Relaxed structures from a DFT study of O on C's site at the C core of the basal 30° Shockley partial in SiC (P63mc)

They can include metastable forms and reference structures, such as a clean host or a free molecule. Learned potentials proposed many of the starting structures, and made any amorphous part.

The defect in the dipole's cell (C447OSi448, charge -1, net moment 1 μB), relaxed in r2SCAN:
896
Lattice="19.1785 -20.1684 -0.681 18.2296 20.1684 0.7312 0 0 12.3107" pbc="T T T"
C 15.391 -0.334 0.042
Si 20.818 -2.199 0.128
Si 11.793 0.255 0.088
C 17.267 -17.957 0.194
Si 20.836 -17.333 0.199
C 20.899 -5.353 0.239
Si 19.106 -4.728 0.224
C 13.743 -2.865 0.249
C 19.054 -2.834 0.152
C 24.433 -2.8 0.182
Si 15.488 -2.221 0.173
Si 26.208 -2.137 0.195
C 15.551 -15.434 0.286
C 20.886 -15.442 0.251
Si 19.114 -14.809 0.261
C 19.141 -12.913 0.291
C 24.5 -12.926 0.316
Si 15.585 -12.287 0.323
Si 20.926 -12.29 0.292
C 15.593 -10.404 0.322
C 20.933 -10.398 0.302
Si 17.369 -9.771 0.3
Si 22.715 -9.764 0.323
C 17.364 -7.879 0.281
C 22.707 -7.862 0.316
Si 15.583 -7.259 0.295
Si 20.919 -7.244 0.282
C 15.565 -5.376 0.264
Si 13.783 -4.754 0.303
Si 24.474 -4.696 0.276
C 13.805 -12.903 0.363
C 10.257 -10.388 0.427
C 26.288 -10.405 0.385
Si 12.037 -9.77 0.374
C 12.035 -7.891 0.354
Si 10.255 -7.277 0.413
Si 26.286 -7.213 0.392
C 10.253 -5.41 0.418
C 26.281 -5.3 0.358
Si 10.239 -2.268 0.449
C 10.226 -0.484 0.397
Si 28.071 -9.771 0.451
C 28.067 -7.857 0.477
Si 8.484 -4.772 0.515
Si 29.895 -4.7 0.543
C 31.673 -5.351 0.597
C 8.481 -2.906 0.576
C 29.94 -2.802 0.603
C 3.219 -2.843 0.67
Si 5.002 -2.218 0.66
Si 31.754 -2.192 0.691
C 5.072 -0.325 0.746
C 31.879 -0.297 0.838
Si 8.663 0.244 0.763
Si 3.326 0.312 0.776
Si 35.419 0.321 0.841
Si 30.142 0.345 0.91
C 3.424 2.203 0.878
C 8.824 2.134 1.02
C 30.201 2.243 1.025
Si 7.047 2.79 0.955
Si 33.739 2.846 0.962
C 7.083 4.69 1.003
Si 5.303 5.338 0.97
Si 7.112 7.856 1.043
Si 28.48 2.974 1.141
Si 10.698 5.288 1.124
Si 32.017 5.376 1.069
C 10.69 7.208 1.124
C 12.503 4.687 1.249
C 28.49 4.829 1.162
Si 26.71 5.423 1.24
C 26.708 7.3 1.232
Si 12.472 7.847 1.203
Si 28.487 7.909 1.172
C 12.465 9.751 1.215
Si 24.928 10.405 1.228
C 24.931 12.286 1.225
Si 12.473 12.921 1.248
C 24.999 2.254 1.314
Si 12.533 2.787 1.339
C 23.182 4.754 1.32
Si 16.074 5.345 1.322
Si 21.404 5.374 1.34
C 16.052 7.244 1.28
C 21.384 7.266 1.308
Si 17.827 7.874 1.302
Si 23.154 7.9 1.284
C 17.818 9.764 1.292
C 23.151 9.779 1.267
Si 14.248 10.387 1.261
Si 19.597 10.399 1.293
C 14.253 12.289 1.283
C 19.604 12.293 1.302
Si 17.828 12.915 1.31
Si 23.161 12.914 1.272
C 17.852 14.804 1.343
C 23.176 14.795 1.305
Si 16.082 15.438 1.341
Si 21.413 15.434 1.342
Si 25.073 0.354 1.435
C 14.356 2.19 1.41
C 19.706 2.216 1.422
Si 17.915 2.834 1.419
Si 23.223 2.866 1.369
C 17.865 4.725 1.353
C 16.131 17.333 1.403
Si 17.922 17.964 1.422
C 23.344 -0.297 1.523
Si 19.8 0.32 1.526
C 17.998 19.859 1.501
C 12.784 -0.358 1.634
C 18.05 -0.321 1.561
Si 14.497 0.292 1.574
C 19.929 -17.959 1.724
Si 18.167 -17.329 1.741
C 16.391 -2.844 1.72
C 21.732 -2.822 1.69
Si 18.145 -2.209 1.676
Si 23.501 -2.181 1.686
C 18.214 -15.439 1.795
Si 16.446 -14.804 1.824
Si 21.791 -14.813 1.801
C 21.817 -12.914 1.83
Si 18.252 -12.289 1.834
C 18.26 -10.401 1.838
Si 20.039 -9.768 1.837
C 14.703 -7.889 1.844
C 20.032 -7.872 1.822
Si 18.248 -7.252 1.813
C 18.226 -5.364 1.775
C 23.583 -5.335 1.817
Si 16.439 -4.737 1.786
Si 21.783 -4.718 1.772
C 27.207 -2.721 1.815
Si 12.846 -2.24 1.792
C 16.47 -12.912 1.854
Si 12.924 -12.272 1.913
Si 23.606 -12.295 1.853
C 12.929 -10.397 1.905
C 23.61 -10.396 1.869
Si 14.706 -9.773 1.865
Si 25.395 -9.762 1.914
C 25.389 -7.848 1.92
Si 12.924 -7.273 1.88
Si 23.598 -7.231 1.86
C 12.917 -5.404 1.861
Si 11.142 -4.789 1.943
Si 27.191 -4.655 1.903
C 11.127 -2.938 1.946
Si 9.366 -9.767 1.975
C 9.365 -7.892 1.962
Si 7.591 -7.269 2.027
Si 28.966 -7.226 2.034
C 7.596 -5.401 2.054
C 28.976 -5.319 2.051
Si 5.838 -4.746 2.114
Si 7.638 -2.236 2.146
Si 29.052 -2.159 2.144
Si 32.582 -4.723 2.161
C 5.859 -2.86 2.178
C 32.632 -2.825 2.229
Si 2.352 -2.207 2.223
Si 34.431 -2.201 2.269
C 7.691 -0.351 2.26
C 2.422 -0.312 2.3
Si 0.669 0.318 2.32
Si 5.974 0.295 2.308
Si 27.635 0.551 2.347
C 34.519 -0.306 2.369
Si 32.762 0.33 2.404
Si 4.338 2.826 2.439
C 29.273 -0.293 2.454
C 6.105 2.186 2.457
C 32.844 2.22 2.497
C 4.388 4.719 2.492
Si 9.788 2.72 2.623
Si 31.092 2.862 2.566
C 9.793 4.647 2.631
C 31.124 4.751 2.614
Si 8.003 5.305 2.564
C 8.008 7.221 2.587
C 27.62 2.37 2.704
Si 29.37 5.421 2.694
C 29.376 7.297 2.703
Si 9.793 7.844 2.654
C 9.787 9.754 2.68
Si 11.57 10.389 2.745
Si 25.851 2.92 2.823
C 25.827 4.793 2.797
Si 13.393 5.325 2.796
Si 24.054 5.399 2.843
C 13.375 7.23 2.758
C 18.721 7.255 2.847
C 24.043 7.284 2.82
Si 15.153 7.863 2.808
Si 20.493 7.885 2.845
Si 25.818 7.908 2.777
C 15.144 9.758 2.806
C 20.486 9.771 2.83
C 25.816 9.781 2.759
Si 16.925 10.393 2.829
Si 22.263 10.406 2.811
C 11.57 12.299 2.772
C 16.932 12.29 2.844
C 22.269 12.293 2.814
Si 15.153 12.914 2.832
Si 20.497 12.917 2.842
C 11.628 2.153 2.865
C 22.357 2.231 2.927
Si 15.238 2.82 2.942
Si 20.576 2.847 2.947
C 15.191 4.713 2.863
C 20.527 4.736 2.89
Si 18.744 5.36 2.885
C 15.178 14.807 2.864
C 20.518 14.803 2.875
Si 18.751 15.437 2.892
C 26.054 -0.246 2.988
Si 22.445 0.336 3.041
C 17.042 2.207 2.97
C 18.795 17.33 2.95
C 15.413 -0.331 3.131
C 20.699 -0.311 3.085
Si 11.813 0.257 3.122
Si 17.15 0.31 3.088
C 19.051 -2.834 3.23
Si 20.814 -2.199 3.207
C 17.268 -17.956 3.271
Si 20.834 -17.332 3.276
C 20.884 -15.44 3.329
Si 19.112 -14.808 3.339
C 15.567 -5.377 3.341
C 20.897 -5.353 3.317
Si 19.105 -4.728 3.302
C 13.75 -2.866 3.327
C 24.449 -2.787 3.259
Si 15.491 -2.218 3.252
Si 26.236 -2.117 3.279
C 15.552 -15.434 3.363
C 13.806 -12.903 3.441
C 19.14 -12.913 3.369
C 24.499 -12.924 3.394
Si 15.585 -12.287 3.401
Si 20.925 -12.289 3.37
C 15.594 -10.404 3.4
C 20.932 -10.398 3.38
Si 17.37 -9.771 3.378
Si 22.714 -9.764 3.401
C 12.035 -7.893 3.431
C 17.364 -7.88 3.358
C 22.706 -7.862 3.394
Si 15.584 -7.259 3.372
Si 20.919 -7.244 3.36
C 26.283 -5.3 3.434
Si 13.784 -4.753 3.378
Si 24.48 -4.69 3.353
C 10.257 -10.387 3.505
C 26.288 -10.404 3.463
Si 12.037 -9.771 3.451
Si 28.072 -9.771 3.529
Si 10.255 -7.279 3.491
Si 26.286 -7.213 3.468
C 10.252 -5.416 3.497
Si 10.246 -2.308 3.507
C 10.232 -0.502 3.475
C 28.068 -7.856 3.554
Si 8.482 -4.777 3.588
Si 29.894 -4.701 3.626
C 8.48 -2.911 3.649
C 31.672 -5.351 3.676
C 3.217 -2.843 3.749
C 29.936 -2.803 3.694
Si 4.999 -2.216 3.736
Si 31.748 -2.187 3.775
C 5.057 -0.323 3.825
Si 8.643 0.246 3.837
C 31.859 -0.293 3.934
Si 3.319 0.314 3.854
Si 35.423 0.321 3.918
Si 30.102 0.353 4.005
C 3.419 2.205 3.956
Si 7.044 2.792 4.029
Si 33.739 2.847 4.039
Si 5.301 5.34 4.046
C 8.824 2.133 4.095
C 30.204 2.241 4.109
C 7.083 4.692 4.08
Si 32.018 5.376 4.146
Si 7.112 7.858 4.12
Si 28.474 2.93 4.228
C 28.486 4.805 4.244
Si 10.697 5.291 4.2
C 10.69 7.211 4.202
C 12.501 4.686 4.326
Si 26.712 5.418 4.318
C 26.709 7.297 4.309
Si 12.472 7.848 4.282
Si 28.487 7.911 4.25
C 12.465 9.752 4.293
C 23.15 9.778 4.344
Si 14.248 10.387 4.339
Si 24.927 10.405 4.307
C 24.93 12.284 4.304
Si 12.472 12.921 4.326
C 24.998 2.263 4.388
Si 12.529 2.785 4.408
Si 23.223 2.867 4.444
C 17.865 4.725 4.432
C 23.182 4.755 4.397
Si 16.074 5.346 4.401
Si 21.403 5.374 4.417
C 16.052 7.244 4.359
C 21.384 7.266 4.385
Si 17.827 7.875 4.38
Si 23.154 7.899 4.361
C 17.818 9.765 4.37
Si 19.597 10.399 4.371
C 14.253 12.29 4.36
C 19.604 12.293 4.38
Si 17.828 12.915 4.388
Si 23.161 12.913 4.35
C 17.853 14.804 4.421
C 23.175 14.794 4.383
Si 16.082 15.438 4.419
Si 21.413 15.434 4.419
Si 25.112 0.371 4.495
C 14.353 2.19 4.485
C 19.707 2.216 4.502
Si 17.916 2.835 4.499
C 16.132 17.333 4.48
Si 17.923 17.964 4.499
C 18.053 -0.32 4.646
C 23.363 -0.288 4.583
Si 14.49 0.292 4.645
Si 19.801 0.32 4.608
C 18.002 19.859 4.579
C 12.771 -0.355 4.707
C 19.929 -17.959 4.803
Si 18.166 -17.329 4.82
Si 21.784 -4.716 4.848
C 16.392 -2.845 4.8
C 21.735 -2.819 4.765
Si 18.146 -2.209 4.756
Si 23.505 -2.173 4.758
C 18.214 -15.439 4.873
Si 16.446 -14.805 4.903
Si 21.79 -14.813 4.878
C 16.47 -12.912 4.932
C 21.817 -12.914 4.907
Si 18.252 -12.289 4.913
Si 23.606 -12.295 4.93
C 18.26 -10.402 4.917
C 23.61 -10.396 4.947
Si 14.706 -9.773 4.943
Si 20.039 -9.768 4.916
C 14.703 -7.889 4.921
C 20.031 -7.872 4.901
Si 18.248 -7.252 4.891
Si 23.599 -7.231 4.936
C 12.917 -5.404 4.938
C 18.226 -5.364 4.853
C 23.584 -5.335 4.892
Si 16.44 -4.737 4.863
C 27.198 -2.731 4.896
Si 12.845 -2.238 4.861
Si 12.924 -12.272 4.99
C 12.929 -10.396 4.983
Si 25.395 -9.762 4.992
C 9.365 -7.891 5.042
C 25.389 -7.848 4.997
Si 12.924 -7.273 4.957
Si 11.142 -4.789 5.017
Si 27.189 -4.658 4.981
C 11.128 -2.938 5.025
Si 9.366 -9.766 5.054
Si 7.591 -7.269 5.105
Si 28.966 -7.227 5.112
C 7.596 -5.4 5.133
C 28.974 -5.322 5.13
Si 5.838 -4.746 5.19
Si 32.583 -4.724 5.238
Si 7.636 -2.236 5.215
Si 29.022 -2.148 5.223
C 5.858 -2.86 5.253
C 32.637 -2.828 5.304
Si 2.353 -2.207 5.302
Si 34.434 -2.201 5.345
C 7.674 -0.351 5.331
C 2.425 -0.312 5.384
C 34.526 -0.306 5.443
Si 0.67 0.318 5.402
Si 5.964 0.297 5.378
C 29.162 -0.262 5.516
Si 32.774 0.331 5.472
C 6.102 2.187 5.533
Si 4.337 2.827 5.514
C 32.848 2.221 5.574
Si 31.096 2.865 5.64
C 4.387 4.72 5.569
Si 8.002 5.306 5.64
Si 9.787 2.721 5.692
C 9.793 4.648 5.706
C 31.126 4.753 5.691
C 8.007 7.221 5.665
Si 9.793 7.844 5.731
C 27.591 2.374 5.778
Si 29.371 5.424 5.763
C 13.373 7.225 5.838
C 29.377 7.299 5.777
C 9.787 9.753 5.758
C 25.816 9.782 5.837
Si 11.57 10.389 5.823
C 11.626 2.154 5.939
Si 25.837 2.93 5.898
C 15.189 4.71 5.942
C 25.822 4.8 5.876
Si 13.389 5.318 5.874
Si 24.051 5.403 5.921
C 18.722 7.255 5.925
C 24.042 7.286 5.898
Si 15.152 7.861 5.886
Si 20.494 7.885 5.922
Si 25.817 7.908 5.854
C 15.143 9.757 5.884
C 20.487 9.771 5.908
Si 16.925 10.392 5.907
Si 22.263 10.405 5.889
C 11.57 12.299 5.85
C 16.932 12.29 5.922
C 22.269 12.293 5.893
Si 15.153 12.913 5.909
Si 20.497 12.917 5.92
C 15.179 14.806 5.942
C 25.948 -0.284 6.045
C 17.037 2.205 6.049
C 22.361 2.231 6.005
Si 15.233 2.817 6.018
Si 20.578 2.847 6.026
C 20.529 4.736 5.968
Si 18.745 5.36 5.963
C 20.518 14.803 5.953
Si 18.751 15.437 5.97
C 18.795 17.331 6.029
Si 22.457 0.336 6.111
Si 27.59 0.555 6.14
C 15.399 -0.333 6.211
C 20.709 -0.311 6.161
Si 11.791 0.255 6.195
Si 17.144 0.309 6.167
C 17.267 -17.957 6.35
C 19.055 -2.834 6.308
C 24.433 -2.8 6.337
Si 15.489 -2.22 6.329
Si 20.818 -2.199 6.284
Si 20.836 -17.333 6.355
C 15.551 -15.434 6.442
C 20.886 -15.442 6.408
Si 19.114 -14.809 6.417
C 19.141 -12.913 6.447
Si 20.926 -12.29 6.448
C 17.364 -7.879 6.436
Si 15.583 -7.259 6.45
Si 20.919 -7.244 6.437
C 15.566 -5.376 6.419
C 20.899 -5.353 6.394
Si 19.106 -4.728 6.38
Si 24.474 -4.696 6.432
C 13.745 -2.866 6.404
Si 26.208 -2.137 6.35
C 13.805 -12.902 6.519
C 24.499 -12.925 6.471
Si 15.585 -12.287 6.479
C 15.593 -10.403 6.478
C 20.933 -10.398 6.458
C 26.288 -10.405 6.541
Si 12.037 -9.77 6.529
Si 17.369 -9.771 6.456
Si 22.715 -9.764 6.48
C 12.035 -7.89 6.509
C 22.707 -7.862 6.472
Si 26.286 -7.213 6.547
C 26.281 -5.3 6.513
Si 13.783 -4.753 6.454
C 10.229 -0.481 6.53
C 10.257 -10.388 6.583
Si 28.071 -9.771 6.607
C 28.067 -7.857 6.633
Si 10.255 -7.275 6.569
C 10.254 -5.406 6.576
Si 10.239 -2.265 6.563
Si 8.483 -4.771 6.662
Si 29.895 -4.7 6.699
C 8.483 -2.905 6.721
C 31.673 -5.351 6.753
C 3.221 -2.842 6.827
C 29.94 -2.802 6.759
Si 5.004 -2.217 6.812
Si 31.753 -2.192 6.846
C 5.079 -0.325 6.912
Si 3.33 0.312 6.938
Si 8.661 0.25 6.869
C 31.879 -0.297 6.993
Si 35.419 0.321 6.997
C 3.424 2.203 7.035
Si 30.142 0.345 7.065
Si 7.043 2.793 7.101
Si 33.739 2.846 7.118
Si 5.301 5.339 7.123
C 8.821 2.137 7.164
C 30.201 2.243 7.18
C 7.082 4.691 7.156
Si 32.017 5.376 7.225
Si 7.112 7.856 7.198
Si 28.48 2.974 7.296
C 28.49 4.829 7.318
Si 10.696 5.287 7.276
C 10.69 7.207 7.281
Si 28.488 7.909 7.328
C 12.496 4.673 7.409
Si 26.71 5.423 7.395
C 16.052 7.243 7.436
C 26.708 7.3 7.387
Si 12.471 7.847 7.36
Si 23.154 7.9 7.439
C 12.464 9.751 7.371
C 17.818 9.764 7.447
C 23.151 9.779 7.422
Si 14.248 10.387 7.416
Si 19.597 10.399 7.448
Si 24.928 10.405 7.385
C 14.253 12.289 7.438
C 24.931 12.286 7.383
Si 12.473 12.921 7.404
Si 23.161 12.914 7.428
C 24.999 2.254 7.469
Si 12.521 2.768 7.481
Si 23.223 2.866 7.524
C 17.865 4.725 7.509
C 23.183 4.754 7.475
Si 16.074 5.345 7.478
Si 21.404 5.374 7.495
C 21.385 7.266 7.463
Si 17.827 7.874 7.458
C 19.604 12.293 7.458
Si 17.828 12.915 7.466
C 17.852 14.804 7.498
C 23.176 14.795 7.461
Si 16.082 15.438 7.497
Si 21.413 15.434 7.497
Si 25.073 0.354 7.59
C 14.347 2.184 7.566
C 19.706 2.216 7.579
Si 17.915 2.834 7.576
C 16.131 17.333 7.559
Si 17.922 17.964 7.578
C 18.053 -0.321 7.721
C 23.344 -0.297 7.678
Si 14.488 0.289 7.731
Si 19.802 0.32 7.684
C 17.998 19.859 7.658
C 21.732 -2.823 7.845
Si 18.147 -2.209 7.833
Si 23.501 -2.181 7.841
C 12.753 -0.366 7.794
C 19.93 -17.959 7.88
Si 18.167 -17.329 7.897
C 18.226 -5.365 7.931
Si 16.44 -4.737 7.941
Si 21.783 -4.718 7.927
C 16.392 -2.845 7.876
Si 12.856 -2.246 7.94
C 18.214 -15.439 7.95
Si 16.446 -14.804 7.98
Si 21.792 -14.815 7.956
C 16.47 -12.912 8.01
C 21.818 -12.916 7.985
Si 18.252 -12.289 7.99
Si 23.608 -12.297 8.008
C 18.26 -10.401 7.994
C 23.611 -10.398 8.026
Si 14.704 -9.771 8.02
Si 20.039 -9.768 7.993
C 14.7 -7.885 7.999
C 20.031 -7.872 7.978
Si 12.921 -7.268 8.034
Si 18.248 -7.252 7.969
Si 23.599 -7.231 8.015
C 12.912 -5.393 8.016
C 23.583 -5.335 7.973
C 27.207 -2.721 7.97
Si 12.924 -12.272 8.069
C 12.928 -10.395 8.061
Si 9.366 -9.766 8.131
Si 25.395 -9.763 8.07
C 9.365 -7.889 8.119
C 25.389 -7.849 8.075
Si 11.136 -4.779 8.098
Si 27.191 -4.655 8.058
C 11.114 -2.898 8.109
Si 7.592 -7.266 8.183
Si 28.966 -7.226 8.189
C 7.599 -5.391 8.212
C 28.976 -5.319 8.206
Si 5.838 -4.745 8.268
Si 32.581 -4.723 8.316
C 5.866 -2.856 8.333
Si 7.643 -2.241 8.281
Si 29.052 -2.159 8.299
C 32.631 -2.825 8.384
Si 2.352 -2.207 8.379
Si 34.431 -2.201 8.424
C 7.745 -0.354 8.422
C 2.423 -0.312 8.458
C 34.518 -0.306 8.524
Si 0.669 0.318 8.477
Si 5.993 0.291 8.464
Si 27.635 0.551 8.502
C 29.273 -0.293 8.609
Si 32.761 0.33 8.559
C 6.115 2.179 8.611
Si 4.341 2.822 8.593
C 4.392 4.715 8.648
C 32.843 2.22 8.652
Si 31.092 2.863 8.721
Si 8.002 5.301 8.717
C 8.008 7.217 8.743
Si 9.776 2.72 8.758
C 9.792 4.639 8.785
C 31.124 4.751 8.77
Si 29.37 5.421 8.849
Si 9.793 7.843 8.809
C 9.787 9.752 8.835
C 27.62 2.37 8.859
Si 13.391 5.319 8.949
C 13.374 7.225 8.914
C 29.376 7.298 8.859
Si 25.818 7.908 8.932
C 25.817 9.782 8.915
Si 11.569 10.389 8.9
C 11.569 12.299 8.928
C 11.595 2.104 9.026
Si 25.852 2.92 8.979
C 15.189 4.709 9.018
C 20.528 4.737 9.045
C 25.827 4.793 8.952
Si 18.745 5.36 9.041
Si 24.054 5.399 8.998
C 18.722 7.255 9.003
C 24.044 7.284 8.976
Si 15.152 7.861 8.963
Si 20.494 7.885 9
C 15.143 9.756 8.961
C 20.487 9.771 8.985
Si 16.925 10.392 8.984
Si 22.263 10.406 8.966
C 16.931 12.29 8.999
C 22.269 12.293 8.97
Si 15.153 12.914 8.987
Si 20.497 12.917 8.998
C 15.178 14.807 9.019
C 20.518 14.803 9.031
Si 18.751 15.437 9.047
C 26.055 -0.246 9.144
C 17.037 2.205 9.125
C 22.357 2.231 9.082
Si 15.233 2.817 9.096
Si 20.576 2.848 9.103
C 18.796 17.331 9.106
C 20.701 -0.311 9.241
Si 17.146 0.309 9.243
Si 22.446 0.336 9.197
C 15.402 -0.334 9.287
Si 11.827 0.237 9.28
C 17.268 -17.956 9.426
Si 20.836 -17.334 9.432
C 19.053 -2.834 9.386
C 24.449 -2.787 9.414
Si 15.493 -2.222 9.407
Si 20.815 -2.199 9.362
Si 26.236 -2.117 9.434
C 15.552 -15.434 9.518
C 20.886 -15.442 9.485
Si 19.114 -14.809 9.494
C 19.141 -12.913 9.524
C 24.504 -12.931 9.549
Si 20.926 -12.291 9.525
C 20.933 -10.399 9.535
Si 17.369 -9.771 9.533
C 17.363 -7.879 9.514
C 22.707 -7.863 9.55
Si 15.583 -7.259 9.528
Si 20.919 -7.244 9.515
C 15.566 -5.376 9.497
C 20.898 -5.354 9.473
Si 13.785 -4.753 9.535
Si 19.105 -4.729 9.458
Si 24.48 -4.69 9.509
C 13.748 -2.866 9.483
C 13.806 -12.902 9.596
Si 15.585 -12.286 9.556
C 15.593 -10.403 9.555
C 26.289 -10.406 9.618
Si 12.037 -9.769 9.607
Si 22.715 -9.765 9.557
C 12.034 -7.888 9.586
Si 10.254 -7.277 9.646
Si 26.286 -7.213 9.624
C 26.284 -5.3 9.589
O 10.234 -0.551 9.632
C 10.257 -10.386 9.66
Si 28.071 -9.772 9.684
C 28.067 -7.857 9.709
C 10.252 -5.405 9.652
Si 8.486 -4.772 9.743
Si 10.254 -2.35 9.668
C 31.672 -5.352 9.831
Si 29.894 -4.701 9.781
C 8.495 -2.876 9.803
C 29.936 -2.803 9.849
C 3.22 -2.843 9.904
Si 5.002 -2.216 9.891
Si 31.748 -2.188 9.931
C 5.071 -0.324 9.978
Si 8.625 0.228 9.99
Si 3.325 0.312 10.009
C 31.859 -0.293 10.09
Si 35.422 0.321 10.073
C 3.424 2.203 10.112
Si 30.101 0.353 10.161
C 8.862 2.082 10.243
Si 7.048 2.772 10.184
Si 33.739 2.847 10.195
C 7.096 4.673 10.235
Si 5.306 5.33 10.202
C 30.204 2.241 10.265
Si 32.018 5.376 10.302
Si 7.114 7.855 10.276
Si 28.474 2.93 10.383
C 28.486 4.805 10.399
Si 10.695 5.286 10.356
C 10.69 7.206 10.357
Si 12.471 7.847 10.436
Si 28.487 7.911 10.405
C 12.464 9.75 10.448
C 24.999 2.263 10.543
C 12.496 4.674 10.475
Si 26.712 5.418 10.473
C 16.052 7.243 10.513
C 21.384 7.266 10.541
C 26.709 7.297 10.464
Si 17.827 7.874 10.535
Si 23.154 7.9 10.516
C 17.818 9.764 10.525
C 23.151 9.779 10.499
Si 14.248 10.387 10.494
Si 19.597 10.399 10.526
Si 24.928 10.406 10.462
C 14.253 12.289 10.516
C 19.603 12.293 10.535
C 24.931 12.287 10.459
Si 12.472 12.921 10.482
Si 17.828 12.915 10.543
Si 23.16 12.914 10.505
C 23.176 14.796 10.538
C 14.344 2.185 10.639
Si 12.522 2.776 10.576
Si 23.224 2.867 10.599
C 17.865 4.725 10.586
C 23.182 4.755 10.552
Si 16.074 5.345 10.555
Si 21.404 5.374 10.572
C 17.853 14.804 10.576
Si 16.082 15.437 10.574
Si 21.412 15.434 10.575
C 16.132 17.333 10.635
C 23.364 -0.288 10.739
Si 25.113 0.371 10.651
C 19.706 2.216 10.657
Si 17.915 2.834 10.653
Si 17.923 17.964 10.654
C 18 19.859 10.734
C 12.717 -0.362 10.849
C 18.053 -0.322 10.799
Si 14.472 0.289 10.795
Si 19.801 0.32 10.762
C 21.735 -2.82 10.92
Si 18.147 -2.21 10.911
Si 23.506 -2.174 10.913
C 19.93 -17.959 10.957
Si 18.166 -17.329 10.975
C 18.214 -15.439 11.028
Si 21.792 -14.815 11.033
Si 18.247 -7.252 11.047
C 18.226 -5.365 11.008
C 23.584 -5.335 11.047
Si 16.44 -4.737 11.02
Si 21.785 -4.716 11.004
C 16.392 -2.846 10.955
Si 12.848 -2.248 11.021
Si 16.446 -14.805 11.058
C 16.47 -12.912 11.087
C 21.818 -12.915 11.063
Si 12.924 -12.271 11.145
Si 18.252 -12.289 11.068
Si 23.608 -12.297 11.086
C 12.928 -10.395 11.138
C 18.26 -10.402 11.072
C 23.611 -10.398 11.102
Si 14.705 -9.771 11.098
Si 20.039 -9.768 11.071
Si 25.395 -9.762 11.147
C 14.701 -7.886 11.077
C 20.031 -7.872 11.056
Si 12.922 -7.271 11.114
Si 23.599 -7.231 11.091
C 12.912 -5.397 11.094
Si 27.189 -4.658 11.136
C 27.198 -2.731 11.051
Si 9.366 -9.766 11.208
C 9.365 -7.889 11.195
C 25.389 -7.848 11.152
Si 11.137 -4.785 11.177
C 11.118 -2.912 11.178
Si 7.592 -7.266 11.258
Si 28.965 -7.228 11.267
C 7.599 -5.39 11.285
C 28.974 -5.322 11.285
Si 5.836 -4.746 11.346
Si 32.583 -4.724 11.393
C 5.861 -2.86 11.408
Si 7.636 -2.242 11.389
Si 29.022 -2.148 11.378
C 32.636 -2.828 11.46
Si 2.352 -2.207 11.456
Si 34.434 -2.201 11.501
C 7.706 -0.36 11.484
C 2.424 -0.312 11.534
Si 5.974 0.292 11.533
C 34.526 -0.306 11.598
Si 0.669 0.318 11.555
Si 32.774 0.331 11.628
C 29.162 -0.262 11.671
C 6.112 2.179 11.689
C 32.847 2.221 11.729
Si 4.341 2.823 11.671
C 4.391 4.715 11.725
Si 31.096 2.865 11.795
C 31.126 4.753 11.846
Si 8.005 5.3 11.799
C 8.008 7.217 11.82
C 27.591 2.374 11.933
Si 9.801 2.71 11.87
C 9.794 4.638 11.862
Si 29.371 5.424 11.918
C 29.377 7.299 11.932
Si 9.793 7.843 11.887
C 9.787 9.752 11.913
C 25.822 4.8 12.031
Si 13.391 5.319 12.027
C 13.374 7.225 11.989
Si 15.152 7.861 12.04
Si 25.818 7.908 12.009
C 15.143 9.756 12.039
C 25.817 9.782 11.992
Si 11.569 10.389 11.978
Si 22.263 10.406 12.044
C 11.569 12.298 12.005
C 22.269 12.294 12.047
C 11.634 2.152 12.109
Si 25.837 2.93 12.053
C 15.189 4.709 12.094
C 20.529 4.736 12.123
Si 18.745 5.36 12.118
Si 24.051 5.403 12.076
C 18.722 7.255 12.08
C 24.042 7.286 12.053
Si 20.494 7.885 12.078
C 20.487 9.771 12.063
Si 16.925 10.392 12.062
C 16.932 12.29 12.077
Si 15.153 12.913 12.065
Si 20.497 12.917 12.075
C 15.179 14.806 12.097
C 20.518 14.803 12.108
Si 18.751 15.437 12.125
C 25.948 -0.284 12.2
C 17.036 2.205 12.201
C 22.361 2.231 12.159
Si 15.233 2.817 12.174
Si 20.578 2.847 12.18
C 18.795 17.331 12.183
C 20.709 -0.311 12.315
Si 17.14 0.309 12.315
Si 22.457 0.336 12.266
Si 27.59 0.555 12.296
